Relaxed surfaces of ZnPSe2S (P-1)

Miller indices refer to the conventional cell with roughly a = 6.5 Å, b = 6.3 Å, c = 8.2 Å, alpha = 98.7°, beta = 104.5°, gamma = 118.7°. A slab's termination, or an adsorbate's site, needn't be the most stable one. Unless it was free, the lattice is the bulk crystal's, which may come from another functional.

A (001) slab (4 P, 4 S, 8 Se and 4 Zn atoms), relaxed in r2SCAN:
20
Lattice="6.1722 0 0 -2.9862 5.6606 0 0 0 24.9721" pbc="T T F"
S 1.567 0.006 6.964
Se 1.887 3.797 7.386
Se 4.647 1.739 7.496
P 2.97 5.632 7.875
Zn -0.39 3.934 8.209
Zn 3.578 1.734 9.778
P 0.219 0.031 10.096
Se -1.457 3.929 10.491
Se 1.292 1.874 10.576
S 1.62 5.649 11.006
S 3.511 2.031 13.966
Se 0.654 0.146 14.396
Se 0.417 3.752 14.482
P 1.727 1.989 14.876
Zn 4.54 0.286 15.194
Zn -0.65 3.747 16.763
P 2.162 2.049 17.097
Se 3.471 0.281 17.477
Se 3.245 3.883 17.586
S 0.379 2.014 18.008

A (101) slab (8 P, 8 S, 16 Se and 8 Zn atoms), relaxed in r2SCAN:
40
Lattice="6.1722 0 0 -1.7461 11.6381 0 0 0 28.9395" pbc="T T F"
Se 3.06 10.994 7.07
S 1.488 1.254 7.717
Zn 0.984 10.992 8.229
P 5.923 0.604 8.488
Se 4.598 2.236 9.247
Se -0.287 9.344 9.405
P -1.482 10.956 10.276
Se 1.877 3.984 10.366
S 2.885 10.384 10.971
Zn 3.606 0.863 11.146
Zn -0.402 3.587 11.101
S 4.745 5.725 11.149
Se 1.286 0.548 11.779
P 2.961 5.156 11.861
Se 1.656 6.804 12.614
Se 4.732 2.236 12.962
P 3.399 3.881 13.682
Se -1.086 8.5 13.774
S 1.615 3.302 14.385
Zn 0.589 5.438 14.446
Zn 2.797 8.134 14.493
S 1.771 10.27 14.555
Se 4.472 5.072 15.165
P -0.013 9.691 15.258
Se -1.346 11.336 15.978
Se 1.73 6.768 16.326
P 0.424 8.416 17.079
Se 3.845 1.386 17.16
Zn 1.526 1.071 17.793
S 4.813 7.846 17.791
Zn 3.788 9.985 17.838
S 0.501 3.188 17.968
Se 1.509 9.588 18.573
P 4.868 2.616 18.663
Se 3.672 4.228 19.535
Se -1.212 11.336 19.692
P 5.381 1.329 20.451
Zn 2.401 2.58 20.71
S 3.644 0.68 21.222
Se 0.326 2.578 21.869
